Relaxed structures: Fm-3m Tl2PtCl6(110) on Pm-3m BaSnO3(110)

1 cell of Tl2PtCl6(110) on 3 of BaSnO3(110), with [1-10] along [1-11]; the film is strained by +4.2% and +4.2% in the plane and −2.2% along its normal. The learned potential PET-MAD placed the film on the substrate, for up to three pairs of terminations. DFT then relaxed up to 6 Å on each side of the interface, with the rest of the substrate held and the rest of the film rigid, and the same atoms of each slab alone.

The interface (21 Ba, 36 Cl, 63 O, 6 Pt, 21 Sn and 12 Tl atoms), relaxed in r2SCAN+rVV10:
159
Lattice="4.1233 5.8312 0 -8.2465 5.8312 0 0 0 56" pbc="T T F"
O -6.184 4.471 7.322
O -2.061 4.47 7.322
O 2.063 4.471 7.322
Ba -4.122 5.684 8.331
Ba 0.001 5.684 8.331
Ba -4.122 11.515 8.331
O 0.001 2.621 8.474
O -4.122 8.452 8.474
O 0.001 8.452 8.474
Sn -2.06 2.974 8.572
Sn 2.063 2.974 8.572
Sn -2.06 8.805 8.572
O -6.185 7.136 9.77
O -2.061 7.136 9.77
O 2.062 7.136 9.77
O -2.065 4.23 10.143
O 2.058 4.23 10.143
O -2.065 10.061 10.143
O -0.001 0.017 11.402
Sn -6.185 5.826 11.406
O -4.124 5.848 11.402
Sn -2.062 5.826 11.406
O -0.001 5.848 11.402
Sn 2.061 5.826 11.406
Ba -0.002 2.889 11.452
Ba -4.126 8.72 11.452
Ba -0.003 8.72 11.452
O -2.062 1.458 12.875
O -6.185 4.373 12.875
O -2.062 4.373 12.875
O 2.062 4.373 12.875
O -6.185 7.289 12.875
O -2.062 7.289 12.875
Ba 0 0 14.332
O -4.123 2.916 14.332
Sn -2.062 2.916 14.332
O 0 2.916 14.332
Sn 2.062 2.916 14.332
Ba -4.123 5.831 14.332
Ba 0 5.831 14.332
O -4.123 8.747 14.332
Sn -2.062 8.747 14.332
O -2.062 1.458 15.79
O -6.185 4.373 15.79
O -2.062 4.373 15.79
O 2.062 4.373 15.79
O -6.185 7.289 15.79
O -2.062 7.289 15.79
O 0 0 17.248
Ba -4.123 2.916 17.248
Ba 0 2.916 17.248
Sn -6.185 5.831 17.248
O -4.123 5.831 17.248
Sn -2.062 5.831 17.248
O 0 5.831 17.248
Sn 2.062 5.831 17.248
Ba -4.123 8.747 17.248
O -2.062 1.458 18.706
O -6.185 4.373 18.706
O -2.062 4.373 18.706
O 2.062 4.373 18.706
O -6.185 7.289 18.706
O -2.062 7.289 18.706
Ba 0 0 20.164
O -4.123 2.916 20.164
Sn -2.062 2.916 20.164
O 0 2.916 20.164
Sn 2.062 2.916 20.164
Ba -4.123 5.831 20.164
Ba 0 5.831 20.164
O -4.123 8.747 20.164
Sn -2.062 8.747 20.164
O -2.062 1.458 21.621
O -6.185 4.373 21.621
O -2.062 4.373 21.621
O 2.062 4.373 21.621
O -6.185 7.289 21.621
O -2.062 7.289 21.621
Ba 0.003 2.891 23.036
O -0.009 0.018 23.091
Sn -6.191 5.823 23.094
O -4.115 5.84 23.108
Sn -2.052 5.847 23.093
Sn 2.056 5.827 23.08
O 0 5.857 23.06
Ba -4.118 8.723 23.07
Ba -0.01 8.731 23.058
O -2.065 10.06 24.338
O -2.005 4.305 24.419
O 2.012 4.271 24.388
O -6.172 7.154 24.697
O -2.042 7.188 24.708
O 2.03 7.162 24.679
Sn -2.043 2.957 25.894
Sn 2.04 2.964 25.923
O -4.142 8.556 25.937
O 0.028 8.605 25.923
O -0.009 2.567 26.014
Sn -2.064 8.844 25.972
Ba -4.109 5.715 26.079
Ba 0.013 5.771 26.151
Ba -4.173 11.502 26.164
O -6.206 4.625 27.085
O 1.973 4.385 27.244
O -1.908 4.325 27.283
Cl -2.169 7.223 28.143
Cl -3.969 3.724 29.077
Tl -0.899 3.647 29.436
Cl 0.648 6.464 29.723
Pt -1.122 7.955 30.134
Tl -5.311 6.343 30.222
Cl -2.893 9.433 30.421
Cl -2.283 6.254 31.289
Cl -0.045 0.645 31.789
Cl 1.945 3.317 31.796
Cl -0.212 8.689 32.093
Pt 0.974 1.957 33.426
Cl -5.386 6.394 33.378
Cl -0.902 3.325 33.472
Tl 1.086 6.127 33.451
Tl -3.214 9.219 33.535
Cl 0.035 0.577 35.069
Cl 1.982 3.298 35.063
Cl -4.209 3.296 35.171
Cl -2.034 6.406 35.176
Tl -1.084 3.417 36.795
Tl -5.154 6.281 36.795
Cl 0.859 6.427 36.794
Pt -1.061 7.77 36.797
Cl -2.988 9.106 36.794
Cl -4.203 3.298 38.417
Cl -2.027 6.408 38.423
Cl 0.027 0.575 38.53
Cl 1.976 3.296 38.526
Cl -0.926 3.275 40.148
Tl 1.031 6.281 40.149
Cl -5.325 6.427 40.148
Tl -3.146 9.248 40.149
Pt 1 1.939 40.151
Cl 0.035 0.577 41.777
Cl 1.982 3.298 41.771
Cl -4.209 3.296 41.88
Cl -2.034 6.406 41.884
Cl 0.844 6.411 43.548
Pt -1.058 7.768 43.533
Cl -2.961 9.122 43.546
Tl -1.09 3.419 43.562
Tl -5.143 6.285 43.558
Cl -4.22 3.281 45.19
Cl -2.015 6.425 45.191
Cl 0.038 0.567 45.324
Cl 1.969 3.295 45.317
Tl 1.202 6.183 46.869
Tl -3.302 9.364 46.876
Pt 1.005 1.934 46.975
Cl -0.904 3.284 46.971
Cl -5.335 6.411 46.971
Cl 0.036 0.561 48.584
Cl 1.982 3.302 48.584

The strained slab of Fm-3m Tl2PtCl6(110) alone (36 Cl, 6 Pt and 12 Tl atoms), relaxed in r2SCAN+rVV10:
54
Lattice="4.1233 5.8312 0 -8.2465 5.8312 0 0 0 33.6" pbc="T T F"
Cl -4.234 3.282 6.877
Cl -2.071 6.348 6.878
Cl 0.811 6.382 8.503
Pt -1.091 7.732 8.461
Cl -2.993 9.08 8.504
Tl -1.364 3.556 8.572
Tl -4.939 6.078 8.57
Cl 0.01 0.555 10.117
Cl 1.928 3.244 10.112
Cl -4.249 3.262 10.107
Cl -2.056 6.371 10.108
Pt 0.97 1.903 11.759
Cl -0.928 3.257 11.777
Tl 1.045 6.224 11.772
Cl -5.379 6.379 11.775
Tl -3.228 9.242 11.771
Cl 0.001 0.542 13.396
Cl 1.948 3.264 13.39
Cl -4.243 3.262 13.498
Cl -2.069 6.372 13.503
Tl -1.119 3.382 15.121
Tl -5.188 6.246 15.121
Cl 0.825 6.393 15.12
Pt -1.096 7.736 15.123
Cl -3.022 9.071 15.121
Cl -4.237 3.264 16.744
Cl -2.061 6.373 16.75
Cl -0.007 0.541 16.857
Cl 1.942 3.262 16.852
Pt 0.966 1.904 18.477
Cl -0.961 3.24 18.475
Tl 0.997 6.246 18.475
Cl -5.36 6.393 18.474
Tl -3.18 9.213 18.475
Cl 0.001 0.542 20.104
Cl 1.948 3.264 20.098
Cl -4.243 3.262 20.206
Cl -2.069 6.372 20.211
Tl -1.124 3.385 21.888
Tl -5.177 6.25 21.885
Cl 0.809 6.376 21.874
Pt -1.093 7.734 21.86
Cl -2.996 9.088 21.873
Cl -4.255 3.246 23.516
Cl -2.05 6.39 23.517
Cl 1.934 3.26 23.643
Cl 0.004 0.532 23.651
Tl 1.167 6.148 25.196
Tl -3.336 9.329 25.202
Pt 0.971 1.899 25.302
Cl -0.938 3.249 25.297
Cl -5.37 6.376 25.298
Cl 0.001 0.527 26.91
Cl 1.947 3.268 26.911
